Relaxed structures: Fm-3m RbF(100) on P21/c ZnAs2(100)

4 cells of RbF(100) on 1 of ZnAs2(100), with [01-1] along [010]; the film is strained by +0.9% and −3.2% in the plane and +0.7% along its normal. The learned potential PET-MAD placed the film on the substrate, for up to three pairs of terminations. DFT then relaxed up to 6 Å on each side of the interface, with the rest of the substrate held and the rest of the film rigid, and the same atoms of each slab alone.

The interface (48 As, 28 F, 28 Rb and 24 Zn atoms), relaxed in r2SCAN+rVV10:
128
Lattice="7.6511 0 0 0 7.9776 0 0 0 60.48" pbc="T T F"
As 4.222 0.972 7.781
As 7.254 4.96 7.782
Zn 6.577 0.993 8.328
Zn 4.898 4.982 8.331
As 3.851 2.945 9.205
As 7.62 6.935 9.206
As 7.585 3.022 9.26
As 3.891 7.013 9.264
Zn 1.919 2.98 10.671
Zn 1.904 6.97 10.668
As 5.689 3 10.822
As 5.787 6.988 10.826
As 1.873 0.986 12.006
As 1.952 4.976 12.006
Zn 5.753 1.008 12.173
Zn 5.724 4.994 12.174
As 0.058 0.979 13.606
As 3.74 1.01 13.565
As 0.085 4.999 13.565
As 3.768 4.968 13.606
As 0.574 2.997 14.896
Zn 3.054 2.981 14.927
Zn 0.772 6.97 14.927
As 3.251 6.986 14.896
Zn 6.88 2.992 16.93
Zn 4.597 6.981 16.93
As 4.4 2.976 16.961
As 7.077 6.965 16.961
As 3.911 0.975 18.292
As 7.593 1.005 18.251
As 3.883 4.994 18.251
As 7.566 4.963 18.292
Zn 1.908 0.994 19.714
Zn 1.917 4.983 19.714
As 5.774 0.993 19.842
As 5.702 4.982 19.842
As 1.877 2.989 21.059
As 1.949 6.978 21.059
Zn 5.743 2.989 21.187
Zn 5.734 6.977 21.187
As 0.058 2.977 22.65
As 3.74 3.008 22.609
As 0.085 6.996 22.609
As 3.768 6.966 22.65
As 3.251 1.006 23.939
As 0.574 4.995 23.939
Zn 0.772 0.99 23.97
Zn 3.054 4.979 23.97
Zn 4.597 1.001 25.974
As 7.077 0.985 26.005
As 4.4 4.974 26.005
Zn 6.88 4.99 25.974
As 3.911 2.972 27.335
As 7.593 3.003 27.294
As 3.883 6.992 27.294
As 7.566 6.961 27.335
Zn 1.911 2.983 28.755
Zn 1.915 6.972 28.756
As 5.775 2.995 28.889
As 5.702 6.984 28.89
As 1.964 0.991 30.094
As 1.861 4.978 30.094
Zn 5.735 1.003 30.236
Zn 5.742 4.991 30.236
As 0.099 0.992 31.648
As 3.727 4.982 31.648
As 3.77 1.004 31.709
As 0.056 4.994 31.709
Zn 0.886 2.981 32.931
Zn 2.938 6.97 32.93
As 3.4 3.012 33.053
As 0.423 7.001 33.055
F 0.151 2.95 34.858
F 3.674 6.939 34.856
Rb 5.739 0.945 35.276
Rb 5.735 4.938 35.278
Rb 1.911 0.955 35.761
Rb 1.918 4.945 35.759
F 3.901 2.926 36.131
F 7.583 6.916 36.131
F 1.891 0.946 38.588
F 5.719 0.938 38.593
Rb 7.591 2.937 38.592
F 1.893 4.928 38.587
F 5.715 4.934 38.593
Rb 3.837 6.927 38.599
Rb 3.832 2.936 38.709
Rb 7.607 6.924 38.71
Rb 1.891 0.94 41.447
Rb 5.716 0.94 41.447
F 3.804 2.935 41.447
F 7.629 2.935 41.447
Rb 1.891 4.929 41.447
Rb 5.716 4.929 41.447
F 3.804 6.923 41.447
F 7.629 6.923 41.447
F 1.891 0.94 44.261
F 5.716 0.94 44.261
Rb 3.804 2.935 44.261
Rb 7.629 2.935 44.261
F 1.891 4.929 44.261
F 5.716 4.929 44.261
Rb 3.804 6.923 44.261
Rb 7.629 6.923 44.261
Rb 1.891 0.94 47.075
Rb 5.716 0.94 47.075
F 3.804 2.935 47.075
F 7.629 2.935 47.075
Rb 1.891 4.929 47.075
Rb 5.716 4.929 47.075
F 3.804 6.923 47.075
F 7.629 6.923 47.075
F 1.895 0.946 49.919
F 5.72 0.946 49.919
Rb 3.812 2.942 49.885
Rb 7.638 2.942 49.885
F 1.895 4.935 49.919
F 5.72 4.935 49.919
Rb 3.812 6.931 49.885
Rb 7.638 6.931 49.885
Rb 1.891 0.941 52.709
Rb 5.716 0.941 52.709
F 3.803 2.934 52.65
F 7.628 2.934 52.65
Rb 1.891 4.93 52.709
Rb 5.716 4.93 52.709
F 3.803 6.923 52.65
F 7.628 6.923 52.65

The strained slab of Fm-3m RbF(100) alone (28 F and 28 Rb atoms), relaxed in r2SCAN+rVV10:
56
Lattice="7.6511 0 0 0 7.9776 0 0 0 30.24" pbc="T T F"
Rb 1.889 0.934 6.672
Rb 5.714 0.934 6.672
F 3.801 2.928 6.73
F 7.627 2.928 6.73
Rb 1.889 4.923 6.672
Rb 5.714 4.923 6.672
F 3.801 6.917 6.73
F 7.627 6.917 6.73
F 1.888 0.935 9.468
F 5.714 0.935 9.468
Rb 3.802 2.928 9.499
Rb 7.627 2.928 9.499
F 1.888 4.924 9.468
F 5.714 4.924 9.468
Rb 3.802 6.917 9.499
Rb 7.627 6.917 9.499
Rb 1.889 0.933 12.307
Rb 5.715 0.933 12.307
F 3.802 2.928 12.307
F 7.628 2.928 12.307
Rb 1.889 4.922 12.307
Rb 5.715 4.922 12.307
F 3.802 6.917 12.307
F 7.628 6.917 12.307
F 1.889 0.933 15.121
F 5.715 0.933 15.121
Rb 3.802 2.928 15.121
Rb 7.628 2.928 15.121
F 1.889 4.922 15.121
F 5.715 4.922 15.121
Rb 3.802 6.917 15.121
Rb 7.628 6.917 15.121
Rb 1.889 0.933 17.935
Rb 5.715 0.933 17.935
F 3.802 2.928 17.935
F 7.628 2.928 17.935
Rb 1.889 4.922 17.935
Rb 5.715 4.922 17.935
F 3.802 6.917 17.935
F 7.628 6.917 17.935
Rb 3.811 2.935 20.745
Rb 7.636 2.935 20.745
Rb 3.811 6.924 20.745
Rb 7.636 6.924 20.745
F 1.893 0.939 20.778
F 5.719 0.939 20.778
F 1.893 4.928 20.778
F 5.719 4.928 20.778
F 3.802 2.927 23.51
F 7.627 2.927 23.51
F 3.802 6.916 23.51
F 7.627 6.916 23.51
Rb 1.889 0.934 23.569
Rb 5.715 0.934 23.569
Rb 1.889 4.923 23.569
Rb 5.715 4.923 23.569
